Relaxed point defects in LuTlS2 (R3m)

Each is one defect in a periodic cell, named by the atoms that it adds and removes. Nearby atoms may have rearranged, and its site needn't be the most stable one. Unless it was free, the lattice is the bulk crystal's, which may come from another functional.

One S vacancy (Lu12S23Tl12, charge +2), loosely relaxed in r2SCAN+rVV10:
47
Lattice="-7.7639 2.2412 -7.5577 -1.941 -7.8443 -7.5577 -9.7048 1.1206 7.5577" pbc="T T T"
Tl -9.685 -5.606 -11.253
S -9.695 -3.344 -9.108
S -3.862 -6.763 -9.003
S -13.664 -3.385 -9.032
S -7.794 0.043 -9.005
Lu -11.623 -4.484 -7.669
Lu -7.732 -4.462 -7.643
Lu -9.751 -1.168 -7.562
Lu -15.345 -4.576 -7.363
Lu -7.974 2.122 -7.383
S -9.687 -5.584 -6.177
S -5.856 -5.583 -6.088
S -15.587 -2.263 -6.11
S -11.677 -2.305 -6.076
S -7.773 -2.267 -6.088
S -13.454 -5.633 -6.021
S -9.824 1.06 -6.014
Tl -7.776 -4.504 -3.967
Tl -11.52 -4.48 -3.939
Tl -3.891 -4.483 -3.758
Tl -5.815 -1.153 -3.75
Tl -9.692 -1.176 -3.689
Tl -13.531 -1.091 -3.729
Tl -11.681 2.262 -3.686
Tl -15.467 -4.49 -3.619
Tl -17.434 -1.087 -3.626
S -9.721 1.117 -1.554
S -7.824 -2.292 -1.473
S -3.928 -2.263 -1.469
S -15.499 -2.216 -1.533
S -5.807 1.125 -1.55
S -11.602 -2.261 -1.443
S -13.583 1.181 -1.438
Lu -7.758 0.022 -0.11
Lu -13.584 -3.367 -0.01
Lu -5.872 -3.391 -0.004
Lu -15.538 0.018 -0.007
Lu -11.661 -0.01 -0.024
Lu -3.947 -0.011 -0.004
Lu -9.704 -3.146 0.191
S -11.604 -4.507 1.408
S -15.535 2.307 1.414
S -13.588 -1.11 1.464
S -5.9 -1.105 1.48
S -9.667 -0.983 1.539
Tl -7.709 0.098 3.626
Tl -11.672 -0.028 3.93

One S vacancy (Lu12S23Tl12, charge -2), loosely relaxed in r2SCAN+rVV10:
47
Lattice="-7.7639 2.2412 -7.5577 -1.941 -7.8443 -7.5577 -9.7048 1.1206 7.5577" pbc="T T T"
Tl -9.772 -5.594 -11.263
S -3.909 -6.648 -9.04
S -13.654 -3.356 -9.005
S -7.822 0.049 -8.983
S -9.753 -3.385 -8.868
Lu -1.992 -7.785 -7.569
Lu -7.662 -4.36 -7.609
Lu -15.613 -4.42 -7.512
Lu -11.819 -4.35 -7.544
Lu -9.751 -1.054 -7.502
S -5.819 -5.558 -6.145
S -2.009 -5.56 -6.068
S -7.744 -2.177 -6.116
S -11.752 -2.134 -6.15
S -9.749 1.203 -6.076
S -13.633 -5.501 -6.042
S -15.575 -2.167 -6.038
S -5.885 1.181 -6.049
Tl -10.8 -5.359 -4.161
Tl -7.52 -4.464 -3.948
Tl -9.941 -2.052 -3.817
Tl -13.639 -1.301 -3.754
Tl -15.455 -4.536 -3.719
Tl -3.879 -4.2 -3.736
Tl -5.765 -1.208 -3.749
Tl -17.493 -1 -3.695
Tl -11.685 2.12 -3.691
S -15.55 -2.165 -1.5
S -7.834 -2.228 -1.482
S -3.908 -2.189 -1.454
S -9.724 -5.551 -1.44
S -11.666 -2.137 -1.394
S -13.563 1.193 -1.393
S -9.691 1.226 -1.35
S -5.917 1.228 -1.408
Lu -7.792 -0.093 -0.085
Lu -9.78 -3.362 0.024
Lu -13.574 -3.305 -0.027
Lu -5.881 -3.313 -0.042
Lu -3.895 0.048 -0.037
Lu -15.54 0.099 -0.005
Lu -11.662 0.072 0.072
S -5.843 -1.076 1.385
S -13.637 -1.064 1.468
S -9.695 -1.081 1.457
Tl -7.656 -0.475 3.694
Tl -11.283 0.259 3.849

One Lu vacancy (Lu11S24Tl12, charge -3), relaxed in r2SCAN+rVV10:
47
Lattice="-7.7639 2.2412 -7.5577 -1.941 -7.8443 -7.5577 -9.7048 1.1206 7.5577" pbc="T T T"
Tl -9.678 -5.592 -12.011
S -7.781 -0.104 -9.15
S -3.99 -6.684 -9.15
S -13.553 -3.358 -9.003
S -9.717 -3.376 -9.013
S -5.807 -3.355 -9.019
Lu -15.565 -4.474 -7.554
Lu -7.78 -4.493 -7.552
Lu -13.573 -1.113 -7.551
Lu -9.678 -1.081 -7.598
Lu -11.644 -4.502 -7.536
S -13.587 -5.587 -6.07
S -9.685 -5.581 -6.052
S -5.805 -5.611 -6.091
S -15.51 -2.217 -6.091
S -11.638 -2.243 -6.078
S -7.77 -2.214 -6.093
S -9.852 1.044 -6.002
Tl -5.793 -1.1 -3.857
Tl -3.834 -4.489 -3.845
Tl -13.579 -1.136 -3.765
Tl -9.676 -1.106 -3.816
Tl -11.615 2.24 -3.813
Tl -15.619 -4.456 -3.627
Tl -17.485 -1.224 -3.611
Tl -11.626 -4.541 -3.54
Tl -7.671 -4.438 -3.54
S -9.572 -5.522 -1.565
S -11.646 -2.228 -1.5
S -3.881 -2.238 -1.507
S -13.577 1.118 -1.496
S -9.726 1.117 -1.472
S -5.844 1.127 -1.463
S -7.747 -2.208 -1.444
Lu -13.565 -3.427 -0.04
Lu -9.721 -3.393 0.004
Lu -15.577 0.048 -0.044
Lu -11.634 0.006 0.042
Lu -7.781 0.023 0.013
Lu -3.842 0.007 -0.041
S -11.656 -4.317 1.526
S -13.623 -1.134 1.451
S -9.691 -1.112 1.484
S -5.831 -1.104 1.477
S -15.395 2.152 1.52
Tl -11.602 0.012 3.961
Tl -7.786 0.025 4.008

One Tl vacancy (Lu12S24Tl11, charge -1), loosely relaxed in r2SCAN+rVV10:
47
Lattice="-7.7639 2.2412 -7.5577 -1.941 -7.8443 -7.5577 -9.7048 1.1206 7.5577" pbc="T T T"
S -13.595 -3.352 -9.057
S -5.819 -3.359 -9.052
S -7.767 0.014 -9.05
S -3.879 -6.73 -9.032
S -9.711 -3.368 -9.048
Lu -15.546 -4.493 -7.571
Lu -11.654 -4.491 -7.588
Lu -7.778 -4.489 -7.588
Lu -9.704 -1.13 -7.571
Lu -5.84 -1.116 -7.562
Lu -7.767 2.23 -7.488
S -13.597 -5.596 -6.086
S -9.713 -5.596 -6.087
S -5.823 -5.593 -6.088
S -15.538 -2.235 -6.097
S -11.652 -2.24 -6.09
S -7.766 -2.246 -6.079
S -9.724 1.117 -6.089
Tl -3.824 -4.552 -3.737
Tl -15.601 -4.5 -3.728
Tl -11.645 -4.488 -3.734
Tl -7.746 -4.49 -3.744
Tl -17.509 -1.206 -3.719
Tl -13.578 -1.139 -3.749
Tl -5.845 -1.058 -3.723
Tl -9.641 -1.04 -3.732
Tl -11.533 2.23 -3.732
S -9.715 -5.605 -1.493
S -11.645 -2.231 -1.513
S -7.77 -2.248 -1.495
S -3.885 -2.246 -1.502
S -13.587 1.114 -1.499
S -9.693 1.123 -1.496
S -5.833 1.129 -1.494
Lu -13.578 -3.361 -0.006
Lu -9.73 -3.369 -0.01
Lu -5.827 -3.36 -0.008
Lu -11.629 0.003 -0.017
Lu -7.763 0.003 -0.026
Lu -3.905 -0.001 -0.011
S -11.649 -4.47 1.477
S -13.59 -1.103 1.464
S -9.698 -1.121 1.474
S -5.835 -1.123 1.483
S -15.512 2.239 1.479
Tl -11.635 -0.011 3.838
Tl -7.748 -0.02 3.829

One interstitial S atom (Lu12S25Tl12, charge -2), loosely relaxed in r2SCAN+rVV10:
49
Lattice="-7.7639 2.2412 -7.5577 -1.941 -7.8443 -7.5577 -9.7048 1.1206 7.5577" pbc="T T T"
Tl -9.628 -5.632 -11.316
S -5.876 -3.34 -9.055
S -13.695 -3.625 -9.035
S -9.714 -3.308 -8.986
Lu -11.704 -4.497 -7.571
Lu -5.835 -1.133 -7.557
Lu -15.599 -4.496 -7.525
Lu -7.809 -4.437 -7.532
Lu -9.673 -1.086 -7.478
S -15.483 -2.158 -6.239
S -11.76 -2.194 -6.236
S -13.631 -5.63 -6.051
S -9.793 -5.629 -6.143
S -5.863 -5.538 -6.103
S -7.742 -2.201 -6.031
S -9.663 1.204 -5.981
Tl -13.619 -1.139 -4.126
Tl -3.958 -5.383 -3.804
Tl -7.887 -4.434 -3.812
Tl -5.069 -0.799 -3.806
Tl -15.569 -4.454 -3.719
Tl -11.592 -4.462 -3.729
Tl -17.488 -1.163 -3.729
Tl -9.736 -1.144 -3.743
Tl -11.744 2.075 -3.707
S -5.522 -3.333 -3.285
S -7.962 -2.141 -1.562
S -9.736 1.142 -1.563
S -13.617 -5.555 -1.527
S -9.765 -5.611 -1.478
S -11.691 -2.224 -1.545
S -17.445 1.116 -1.489
S -13.641 1.113 -1.489
S -3.576 -2.035 -1.36
S -5.827 1.163 -1.418
Lu -5.777 -3.343 -0.574
Lu -13.621 -3.33 -0.05
Lu -11.675 0.001 -0.063
Lu -7.804 0.005 -0.063
Lu -11.69 -6.699 -0.042
Lu -9.736 -3.335 -0.05
Lu -3.891 0.048 0.078
S -5.88 -1.209 1.318
S -11.662 -4.443 1.409
S -13.548 -1.113 1.386
S -9.727 -1.102 1.447
S -15.611 2.258 1.423
Tl -11.525 -0.072 3.787
Tl -7.697 0.028 3.822

One interstitial Lu atom (Lu13S24Tl12, charge +3), loosely relaxed in r2SCAN+rVV10:
49
Lattice="-7.7639 2.2412 -7.5577 -1.941 -7.8443 -7.5577 -9.7048 1.1206 7.5577" pbc="T T T"
Tl -9.69 -5.606 -11.451
S -3.916 -6.763 -9.067
S -13.59 -3.346 -9.078
S -7.818 -0.005 -9.067
S -9.701 -3.345 -9.03
Lu -7.798 -4.504 -7.656
Lu -9.757 -1.084 -7.559
Lu -15.526 -4.498 -7.541
Lu -11.67 -4.504 -7.539
Lu -13.598 -1.13 -7.542
S -13.596 -5.622 -6.081
S -9.687 -5.585 -6.099
S -5.822 -5.538 -6.11
S -7.712 -2.274 -6.111
S -3.938 -2.265 -6.115
S -15.531 -2.234 -6.091
S -11.636 -2.245 -6.09
S -9.708 1.127 -6.082
Lu -5.815 -3.354 -4.839
Tl -11.692 -4.488 -3.809
Tl -15.465 -4.416 -3.805
Tl -17.379 -1.121 -3.803
Tl -13.539 -1.111 -3.772
Tl -9.705 -1.117 -3.671
Tl -11.633 2.206 -3.675
Tl -3.514 -4.714 -3.409
Tl -5.806 -0.693 -3.407
Tl -8.089 -4.699 -3.344
S -9.724 -5.617 -1.477
S -7.748 -2.253 -1.525
S -3.906 -2.255 -1.534
S -15.531 -2.242 -1.543
S -11.615 -2.22 -1.519
S -13.558 1.138 -1.514
S -9.692 1.13 -1.51
S -5.811 1.119 -1.48
Lu -13.533 -3.393 -0.167
Lu -15.534 0.062 -0.167
Lu -11.607 0.022 -0.055
Lu -9.72 -3.358 0.009
Lu -3.881 -0.06 -0.001
Lu -7.793 -0.008 0.016
Lu -0.029 -0.017 -0.018
S -11.682 -4.474 1.45
S -9.726 -1.115 1.471
S -5.829 -1.105 1.467
S -15.543 2.213 1.451
Tl -7.78 -0.069 3.747
Tl -11.616 0.005 3.823

One interstitial Tl atom (Lu12S24Tl13, charge +1), relaxed in r2SCAN+rVV10:
49
Lattice="-7.7639 2.2412 -7.5577 -1.941 -7.8443 -7.5577 -9.7048 1.1206 7.5577" pbc="T T T"
Tl -9.679 -5.651 -11.281
S -3.933 -6.728 -9.043
S -13.586 -3.365 -9.027
S -9.697 -3.397 -8.963
S -5.842 -3.342 -9.017
S -7.807 -0.021 -9.02
Lu -3.889 -4.49 -7.558
Lu -5.839 -1.103 -7.558
Lu -15.549 -4.47 -7.527
Lu -11.688 -4.488 -7.529
Lu -7.773 -4.477 -7.49
Lu -9.758 -1.115 -7.522
S -9.764 -5.625 -6.077
S -15.548 -2.213 -6.058
S -7.801 -2.193 -6.078
S -13.63 -5.607 -6.042
S -5.806 -5.578 -6.034
S -11.684 -2.241 -6.048
S -9.736 1.124 -6.046
Tl -6.168 -3.107 -4.01
Tl -8.042 -5.398 -3.657
Tl -11.64 -4.47 -3.726
Tl -15.362 -4.199 -3.708
Tl -17.442 -1.169 -3.688
Tl -9.653 -1.164 -3.655
Tl -13.517 -1.084 -3.712
Tl -4.977 -0.363 -3.715
Tl -11.561 2.167 -3.683
Tl -3.514 -4.63 -3.634
S -7.783 -2.253 -1.487
S -11.662 -2.233 -1.48
S -9.727 1.117 -1.475
S -13.603 1.151 -1.478
S -9.779 -5.626 -1.43
S -3.888 -2.246 -1.449
S -5.85 1.17 -1.414
Lu -9.723 -3.367 -0.007
Lu -5.849 -3.36 0.014
Lu -11.671 0.005 -0.003
Lu -7.795 -0.026 -0.012
Lu -0.07 -0.012 0.006
Lu -3.912 0.002 0.052
S -11.651 -4.493 1.466
S -13.601 -1.124 1.478
S -9.737 -1.134 1.484
S -5.86 -1.107 1.509
S -15.569 2.277 1.462
Tl -7.864 -0.242 3.793
Tl -11.488 -0.011 3.825

S in place of one Tl atom (Lu12S25Tl11, charge +1), loosely relaxed in r2SCAN+rVV10:
48
Lattice="-7.7639 2.2412 -7.5577 -1.941 -7.8443 -7.5577 -9.7048 1.1206 7.5577" pbc="T T T"
Lu -9.81 -5.587 -14.925
S -8.755 -5.705 -12.381
S -5.855 -3.373 -9.087
S -13.59 -3.318 -9.072
S -9.721 -3.341 -9.067
S -3.867 -6.742 -8.97
S -7.78 0.072 -8.949
Lu -11.643 -4.481 -7.605
Lu -7.828 -4.494 -7.588
Lu -15.425 -4.404 -7.566
Lu -3.931 -4.447 -7.577
Lu -5.897 -1.213 -7.603
Lu -9.741 -1.142 -7.544
S -13.542 -5.583 -6.088
S -9.727 -5.586 -6.086
S -5.864 -5.562 -6.083
S -15.54 -2.211 -6.058
S -11.68 -2.247 -6.069
S -7.783 -2.245 -6.066
S -9.856 1.086 -6.075
Tl -7.842 -4.523 -3.765
Tl -13.569 -1.107 -3.78
Tl -3.895 -4.555 -3.694
Tl -11.655 -4.51 -3.741
Tl -17.549 -1.255 -3.74
Tl -9.684 -1.028 -3.693
Tl -11.609 2.21 -3.713
Tl -15.5 -4.499 -3.579
Tl -5.869 -1.18 -3.579
S -11.665 -2.232 -1.491
S -7.778 -2.238 -1.48
S -3.906 -2.237 -1.484
S -9.721 1.13 -1.502
S -5.857 1.124 -1.514
S -13.653 1.161 -1.402
S -9.752 -5.665 -1.336
Lu -9.724 -3.348 -0.012
Lu -5.838 -3.338 0.02
Lu -11.646 0.017 -0.008
Lu -7.806 0.018 -0.018
Lu -3.948 0.02 0.007
S -11.698 -4.312 1.486
S -13.62 -1.089 1.46
S -9.713 -1.104 1.484
S -5.873 -1.098 1.493
S -15.264 2.096 1.641
Tl -11.662 -0.013 3.863
Tl -7.817 -0.021 3.894

Lu in place of one Tl atom (Lu13S24Tl11, charge +2), relaxed in r2SCAN+rVV10:
48
Lattice="-7.7639 2.2412 -7.5577 -1.941 -7.8443 -7.5577 -9.7048 1.1206 7.5577" pbc="T T T"
Lu -9.701 -5.607 -14.977
Lu -9.618 -5.547 -11.1
S -9.678 -3.469 -9.344
S -13.676 -3.37 -9.031
S -3.826 -6.724 -8.932
S -7.738 0.049 -8.941
Lu -11.667 -4.491 -7.672
Lu -7.766 -4.485 -7.627
Lu -9.703 -1.096 -7.56
Lu -15.545 -4.47 -7.454
Lu -3.896 -4.507 -7.455
Lu -5.856 -1.122 -7.459
S -13.512 -5.628 -6.152
S -9.726 -5.603 -6.227
S -11.617 -2.298 -6.176
S -5.907 -5.622 -6.115
S -7.83 -2.3 -6.117
S -15.485 -2.208 -6.008
S -9.703 1.122 -5.932
S -1.96 -5.737 -5.714
S -5.944 1.183 -5.716
Tl -9.757 -1.31 -3.772
Tl -11.825 2.267 -3.767
Tl -11.593 -4.53 -3.715
Tl -7.844 -4.546 -3.659
Tl -15.29 -4.444 -3.716
Tl -4.047 -4.395 -3.72
Tl -5.83 -1.313 -3.718
Tl -17.295 -0.949 -3.716
Tl -13.521 -1.106 -3.633
S -9.539 1.221 -1.864
S -5.914 1.207 -1.794
S -7.821 -2.31 -1.47
S -3.842 -2.214 -1.477
S -11.657 -2.313 -1.395
S -15.462 -2.204 -1.429
S -13.655 1.149 -1.394
S -9.738 -5.619 -1.345
Lu -7.775 -0.006 -0.117
Lu -5.824 -3.362 -0.002
Lu -11.693 -0.028 -0.028
Lu -3.854 -0.012 0.01
Lu -9.708 -3.382 0.106
S -5.865 -1.058 1.386
S -9.689 -1.033 1.405
S -13.545 -1.087 1.517
Tl -7.759 0.046 3.83
Tl -11.566 0.031 3.852

Tl in place of one Lu atom (Lu11S24Tl13, charge -2), loosely relaxed in r2SCAN+rVV10:
48
Lattice="-7.7639 2.2412 -7.5577 -1.941 -7.8443 -7.5577 -9.7048 1.1206 7.5577" pbc="T T T"
Tl -9.694 -5.614 -11.608
S -4.108 -6.642 -9.201
S -7.8 -0.224 -9.195
S -13.549 -3.364 -8.994
S -9.724 -3.404 -9.046
S -5.797 -3.355 -9.002
Lu -15.521 -4.483 -7.552
Lu -7.779 -4.493 -7.559
Lu -9.716 -1.131 -7.596
Lu -5.854 -1.111 -7.586
Lu -11.645 -4.512 -7.549
Lu -13.584 -1.119 -7.543
S -13.564 -5.605 -6.071
S -9.68 -5.58 -6.055
S -5.812 -5.627 -6.106
S -11.655 -2.271 -6.074
S -15.518 -2.223 -6.101
S -7.785 -2.218 -6.102
S -9.94 0.991 -5.959
Tl -3.895 -4.457 -3.796
Tl -9.692 -1.169 -3.783
Tl -5.791 -1.176 -3.805
Tl -11.674 2.258 -3.785
Tl -15.645 -4.389 -3.682
Tl -17.447 -1.262 -3.665
Tl -13.584 -1.139 -3.731
Tl -11.626 -4.536 -3.648
Tl -7.592 -4.396 -3.601
S -9.465 -5.462 -1.627
S -11.647 -2.248 -1.496
S -3.891 -2.249 -1.494
S -13.595 1.124 -1.492
S -9.732 1.11 -1.502
S -5.87 1.132 -1.493
S -7.751 -2.204 -1.436
Tl -11.623 -6.704 0.004
Lu -13.581 -3.396 -0.021
Lu -9.704 -3.352 0.009
Lu -11.647 -0.002 0.015
Lu -7.787 0.023 0.004
Lu -3.903 -0.009 -0.039
S -13.621 -1.135 1.45
S -9.695 -1.084 1.482
S -5.862 -1.107 1.484
S -11.65 -4.194 1.629
S -15.28 2.082 1.619
Tl -11.633 -0.003 3.898
Tl -7.783 0.019 3.908
